Relaxed structures from a DFT study of C at the Σ5 (001) twist grain boundary in bcc Mo

They can include metastable forms and reference structures, such as a clean host or a free molecule. Learned potentials proposed many of the starting structures, and made any amorphous part.

A bicrystal and its third vector (CMo164), relaxed in r2SCAN:
165
Lattice="9.9636 0 0.0005 0 9.9636 -0.0006 -1.9828 1.9826 26.2447" pbc="T T T"
Mo 8.536 0.084 0.004
Mo 5.403 1.907 0.006
Mo 3.558 5.064 0.003
Mo 0.418 6.891 0.002
Mo 2.547 2.244 0.389
Mo 6.417 4.724 0.39
Mo 7.529 7.228 0.387
Mo 1.431 9.709 0.388
Mo 3.636 0.346 1.724
Mo 0.347 1.646 1.73
Mo 8.616 5.33 1.727
Mo 5.332 6.624 1.73
Mo 7.367 2.424 1.923
Mo 4.481 3.486 1.945
Mo 1.597 4.548 1.922
Mo 2.384 7.405 1.92
Mo 9.462 8.468 1.945
Mo 6.579 9.53 1.921
Mo 8.489 0.494 3.417
Mo 5.459 1.496 3.41
Mo 2.487 2.452 3.4
Mo 9.466 3.486 3.409
Mo 6.481 4.515 3.4
Mo 3.507 5.474 3.416
Mo 0.476 6.477 3.41
Mo 7.468 7.433 3.4
Mo 4.484 8.466 3.404
Mo 1.497 9.499 3.395
Mo 3.488 0.489 4.943
Mo 0.495 1.504 4.942
Mo 8.47 5.471 4.948
Mo 5.476 6.484 4.942
Mo 7.47 2.488 4.988
Mo 4.485 3.486 5.001
Mo 1.498 4.48 4.994
Mo 2.486 7.469 4.983
Mo 9.466 8.468 5
Mo 6.48 9.462 4.992
Mo 5.477 1.492 6.548
Mo 6.473 4.481 6.545
Mo 0.498 6.475 6.548
Mo 4.487 8.465 6.536
Mo 1.49 9.469 6.531
Mo 8.472 0.495 6.56
Mo 2.491 2.493 6.551
Mo -0.495 3.489 6.55
Mo 3.492 5.471 6.559
Mo 7.473 7.469 6.552
Mo 0.495 1.5 8.091
Mo 7.48 2.492 8.119
Mo 8.462 5.479 8.111
Mo 5.48 6.469 8.092
Mo 2.495 7.469 8.106
Mo 6.48 9.471 8.148
Mo 3.483 10.465 8.098
Mo 4.488 3.471 8.163
Mo 1.494 4.494 8.161
Mo -0.499 8.458 8.151
Mo 4.518 8.466 9.646
Mo 1.463 9.468 9.641
Mo 5.483 1.489 9.678
Mo 2.497 2.528 9.706
Mo -0.48 3.488 9.691
Mo 6.46 4.481 9.686
Mo 3.484 5.443 9.708
Mo 0.497 6.482 9.679
Mo 7.487 7.51 9.713
Mo 8.457 10.425 9.715
Mo 0.506 1.511 11.149
Mo 5.479 6.459 11.148
Mo 7.575 2.56 11.194
Mo 8.37 5.408 11.195
Mo 2.628 7.582 11.171
Mo 3.353 10.352 11.17
Mo 4.647 3.298 11.398
Mo 1.333 4.671 11.403
Mo -0.326 8.319 11.375
Mo 6.304 9.613 11.381
Mo 2.424 2.759 12.72
Mo 3.558 5.208 12.717
Mo 7.458 7.716 12.703
Mo 8.487 10.216 12.703
C 2.994 8.965 12.864
Mo -0.421 3.044 13.121
Mo 6.406 4.921 13.123
Mo 4.772 7.888 13.289
Mo 1.213 10.036 13.287
Mo 6.704 2.049 13.516
Mo -0.718 5.913 13.515
Mo 1.807 7.095 13.513
Mo 4.183 10.824 13.509
Mo 4.835 3.112 14.862
Mo 1.153 4.845 14.855
Mo -0.139 8.108 14.873
Mo 6.128 9.814 14.869
Mo 1.938 1.91 15.079
Mo 7.976 3.981 15.069
Mo 4.052 6.046 15.081
Mo 6.953 6.863 15.066
Mo 2.995 8.961 15.102
Mo -0.965 11.06 15.066
Mo 6.946 1.984 16.543
Mo -0.005 3.005 16.548
Mo -0.956 5.974 16.544
Mo 1.961 6.968 16.538
Mo 4.029 10.953 16.541
Mo 2.994 3.979 16.556
Mo 5.994 4.954 16.554
Mo 4.996 7.971 16.571
Mo 7.977 8.96 16.555
Mo 0.994 9.952 16.575
Mo 1.999 1.982 18.14
Mo 4.977 2.982 18.089
Mo 7.976 3.977 18.141
Mo 1.01 4.976 18.091
Mo 3.992 5.973 18.133
Mo 6.982 6.96 18.14
Mo -0.007 7.969 18.091
Mo 2.995 8.958 18.145
Mo 5.993 9.954 18.093
Mo -0.99 10.961 18.131
Mo 6.976 1.987 19.688
Mo 0.005 2.985 19.692
Mo 2.994 3.976 19.694
Mo 5.987 4.971 19.699
Mo -0.99 5.973 19.696
Mo 1.996 6.971 19.684
Mo 4.987 7.965 19.701
Mo 7.976 8.958 19.694
Mo 1.005 9.954 19.707
Mo 3.991 10.952 19.694
Mo 4.987 2.983 21.244
Mo 0.005 7.964 21.245
Mo 1.991 1.987 21.299
Mo 7.987 3.975 21.3
Mo 1 4.979 21.251
Mo 3.99 5.967 21.258
Mo 6.972 6.967 21.3
Mo 3.005 8.956 21.302
Mo 5.983 9.96 21.252
Mo -0.991 10.949 21.258
Mo 6.977 2.005 22.828
Mo 0.005 2.982 22.832
Mo 2.997 3.956 22.834
Mo 6.019 4.978 22.844
Mo -1.029 5.965 22.846
Mo 1.995 6.986 22.826
Mo 4.987 7.964 22.837
Mo 7.979 8.937 22.833
Mo 1.038 9.96 22.848
Mo 3.952 10.948 22.844
Mo 4.988 2.979 24.296
Mo 1.071 5.079 24.323
Mo 3.925 5.865 24.32
Mo 0.006 7.961 24.298
Mo 6.051 10.061 24.321
Mo -1.057 10.846 24.321
Mo 1.844 2.138 24.519
Mo -1.833 3.825 24.513
Mo 6.829 7.119 24.521
Mo 3.147 8.805 24.516
Mo 6.23 4.912 25.851
Mo -1.236 6.025 25.854
Mo 1.248 9.895 25.853
Mo 3.744 11.009 25.852

A bicrystal and its third vector (CMo82), relaxed in r2SCAN:
83
Lattice="4.9818 -4.9818 0.0003 4.9818 4.9818 -0.0002 -1.9838 1.9828 26.2826" pbc="T T T"
Mo 8.548 0.078 -0.001
Mo 5.393 1.917 0
Mo 1.434 -0.254 0.39
Mo 2.548 2.246 0.39
Mo 5.331 -3.337 1.732
Mo 3.636 0.351 1.728
Mo 6.582 -0.432 1.924
Mo 7.366 2.426 1.924
Mo 4.481 3.489 1.95
Mo 4.486 -1.496 3.406
Mo 1.501 -0.466 3.399
Mo 8.491 0.495 3.418
Mo 5.459 1.496 3.409
Mo 2.488 2.453 3.401
Mo 5.478 -3.477 4.942
Mo 3.49 0.49 4.948
Mo 6.481 -0.502 4.994
Mo 7.469 2.488 4.988
Mo 4.485 3.488 5.004
Mo 4.489 -1.496 6.543
Mo 1.491 -0.498 6.537
Mo 5.479 1.493 6.546
Mo 8.474 0.491 6.563
Mo 2.492 2.492 6.554
Mo 2.501 -2.493 8.114
Mo 3.481 0.5 8.107
Mo 0.498 1.494 8.088
Mo 6.481 -0.489 8.156
Mo 4.484 3.473 8.16
Mo 1.466 -0.501 9.648
Mo 4.516 -1.493 9.654
Mo 8.459 0.462 9.723
Mo 5.483 1.495 9.67
Mo 2.505 2.525 9.72
Mo 0.502 1.493 11.148
Mo 2.624 -2.38 11.192
Mo 3.359 0.383 11.192
Mo 6.3 -0.316 11.41
Mo 4.663 3.302 11.405
Mo 2.461 2.751 12.706
Mo 3.52 5.214 12.709
C 2.992 -0.999 12.885
Mo 4.766 -2.058 13.309
Mo 1.216 0.056 13.309
Mo 4.208 0.872 13.534
Mo 6.761 2.107 13.534
Mo 6.123 -0.127 14.903
Mo 4.844 3.107 14.907
Mo 2.993 -1.001 15.126
Mo -0.961 1.074 15.118
Mo 1.967 1.905 15.117
Mo 4.988 -1.99 16.603
Mo 1 -0.012 16.609
Mo 4.025 0.989 16.582
Mo 6.945 1.989 16.579
Mo 2.994 3.98 16.6
Mo 5.993 -0.005 18.137
Mo 4.974 2.985 18.133
Mo 2.994 -1.003 18.182
Mo -0.992 0.996 18.175
Mo 2 1.982 18.181
Mo 4.985 -1.995 19.739
Mo 1.004 -0.009 19.745
Mo 3.99 0.992 19.736
Mo 6.977 1.99 19.727
Mo 2.993 3.977 19.737
Mo 3.005 -1.005 21.343
Mo 5.983 -0.001 21.295
Mo 1.99 1.988 21.339
Mo 4.987 2.983 21.287
Mo 3.991 5.968 21.299
Mo 1.037 -0.001 22.887
Mo 3.954 0.985 22.887
Mo 6.976 2.008 22.868
Mo 0.005 2.984 22.875
Mo 2.996 3.956 22.876
Mo 4.989 2.982 24.34
Mo 6.052 0.102 24.364
Mo 3.926 5.867 24.361
Mo 3.147 -1.153 24.555
Mo 1.847 2.136 24.559
Mo 1.247 -0.069 25.896
Mo 3.747 1.049 25.893
